Relaxed structures from a DFT study of an adlayer of atomic H on Si-terminated TiSi(210) (axes b < c < a)

They can include metastable forms and reference structures, such as a clean host or a free molecule. Learned potentials proposed many of the starting structures, and made any amorphous part.

A slab (H23Si32Ti32), relaxed in rev-vdW-DF2 with the first 36 atoms held:
87
Lattice="10.9641 0 0 -4.5495 8.8918 0 0 0 22.5" pbc="T T F"
Si -0.157 1.901 6
Si 4.657 3.206 6
Si -2.432 6.347 6
Si 2.382 7.652 6
Ti 2.087 3.151 6.142
Ti 6.984 4.295 6.142
Ti -0.188 7.597 6.142
Ti 4.709 8.741 6.142
Ti 1.447 0.019 6.636
Ti 6.344 1.162 6.636
Ti -0.828 4.465 6.636
Ti 4.069 5.608 6.636
Si 3.774 1.107 6.778
Si 8.588 2.413 6.778
Si 1.499 5.553 6.778
Si 6.313 6.859 6.778
Si 8.401 0.67 8.426
Si 2.251 1.975 8.426
Si 6.126 5.116 8.426
Si -0.024 6.421 8.426
Ti -0.319 1.92 8.568
Ti 4.578 3.064 8.568
Ti -2.594 6.366 8.568
Ti 2.303 7.51 8.568
Ti 7.73 3.234 9.062
Ti 1.663 4.377 9.062
Ti 5.455 7.68 9.062
Ti -0.612 8.823 9.062
Si 6.182 1.181 9.204
Si -0.907 4.322 9.204
Si 3.907 5.627 9.204
Si -3.182 8.768 9.204
Si -0.155 0.744 10.852
Si 3.72 3.885 10.852
Si -2.43 5.19 10.852
Si 1.445 8.331 10.852
Ti 8.221 0.704 11.087
Ti 2.175 1.812 11.081
Ti 5.95 5.148 11.091
Ti -0.103 6.258 11.089
Ti 5.312 1.998 11.537
Ti -0.733 3.152 11.526
Ti 3.044 6.446 11.55
Ti -3.026 7.598 11.534
Si 7.612 3.178 11.62
Si 1.559 4.304 11.64
Si 5.331 7.633 11.638
Si -0.723 8.752 11.636
H 9.375 1.61 12.483
H 3.532 2.185 12.504
H -0.697 4.835 12.538
H 4.444 5.498 12.547
H 7.053 6.027 12.508
H 1.272 6.635 12.489
H 1.563 0.367 12.566
H 6.693 1.052 12.55
Ti -0.174 0.62 13.381
Ti 3.622 3.941 13.383
Ti -2.443 5.033 13.399
Ti 1.337 8.385 13.376
Si -1.144 7.295 13.531
Si 1.132 2.847 13.556
Si 6.202 3.686 13.555
Si 3.919 8.162 13.557
Ti 7.991 1.83 13.716
Ti 2.936 0.945 13.794
Ti 0.68 5.399 13.778
Ti 5.695 6.28 13.79
H 1.231 0.385 14.738
H 6.526 0.769 14.715
H 9.556 1.376 14.729
Si 5.107 1.816 14.742
H 3.332 2.59 14.717
Si -0.967 3.197 14.717
H -0.993 4.985 14.722
H 4.266 5.202 14.735
H 7.269 5.648 14.718
Si 2.843 6.274 14.739
H 1.046 7.045 14.715
Si -3.286 7.509 14.754
H 3.847 0.694 15.331
H 1.575 5.154 15.324
H 6.025 7.158 15.332
H 5.346 2.218 16.163
H -0.661 3.107 16.183
H 3.065 6.682 16.159
H -2.822 7.449 16.172

A slab (H23Si32Ti32), relaxed in rev-vdW-DF2 with the first 36 atoms held:
87
Lattice="10.9641 0 0 -4.5495 8.8918 0 0 0 22.5" pbc="T T F"
Si -0.157 1.901 6
Si 4.657 3.206 6
Si -2.432 6.347 6
Si 2.382 7.652 6
Ti 2.087 3.151 6.142
Ti 6.984 4.295 6.142
Ti -0.188 7.597 6.142
Ti 4.709 8.741 6.142
Ti 1.447 0.019 6.636
Ti 6.344 1.162 6.636
Ti -0.828 4.465 6.636
Ti 4.069 5.608 6.636
Si 3.774 1.107 6.778
Si 8.588 2.413 6.778
Si 1.499 5.553 6.778
Si 6.313 6.859 6.778
Si 8.401 0.67 8.426
Si 2.251 1.975 8.426
Si 6.126 5.116 8.426
Si -0.024 6.421 8.426
Ti -0.319 1.92 8.568
Ti 4.578 3.064 8.568
Ti -2.594 6.366 8.568
Ti 2.303 7.51 8.568
Ti 7.73 3.234 9.062
Ti 1.663 4.377 9.062
Ti 5.455 7.68 9.062
Ti -0.612 8.823 9.062
Si 6.182 1.181 9.204
Si -0.907 4.322 9.204
Si 3.907 5.627 9.204
Si -3.182 8.768 9.204
Si -0.155 0.744 10.852
Si 3.72 3.885 10.852
Si -2.43 5.19 10.852
Si 1.445 8.331 10.852
Ti 8.226 0.704 11.08
Ti 2.187 1.813 11.076
Ti 5.95 5.159 11.096
Ti -0.093 6.259 11.079
Ti 5.307 1.997 11.54
Ti -0.757 3.136 11.511
Ti -3.033 7.596 11.541
Si 7.592 3.191 11.627
Si 1.547 4.293 11.632
Ti 3.034 6.444 11.58
Si -0.724 8.742 11.64
Si 5.315 7.643 11.655
H 6.693 1.011 12.525
H 9.296 1.589 12.502
H 3.524 2.172 12.5
H 7.055 6.037 12.509
H 1.252 6.61 12.499
H 1.561 0.366 12.558
H -0.74 4.691 12.639
H 4.435 5.501 12.562
Ti -0.159 0.632 13.373
Ti 3.61 3.932 13.375
Ti -2.452 5.029 13.391
Ti 1.338 8.376 13.37
Si 1.114 2.833 13.543
Si 6.179 3.701 13.55
Si -1.14 7.265 13.54
Si 3.947 8.209 13.643
Ti 2.928 0.927 13.785
Ti 7.889 1.822 13.753
Ti 0.642 5.353 13.779
Ti 5.702 6.283 13.798
H 1.231 0.398 14.749
H 6.488 0.763 14.711
Si 5.081 1.83 14.734
H 3.218 2.59 14.695
H -1.075 4.659 14.729
H 4.253 5.185 14.726
H 7.251 5.625 14.718
Si 2.83 6.261 14.708
H 1.047 7.011 14.693
Si -1.079 2.883 14.846
Si -3.274 7.515 14.751
H 3.837 0.699 15.323
H 1.601 5.103 15.285
H 6.043 7.158 15.337
H 8.34 2.369 15.419
H 3.045 6.666 16.129
H 5.305 2.243 16.152
H -2.811 7.448 16.168
H -0.591 2.99 16.261
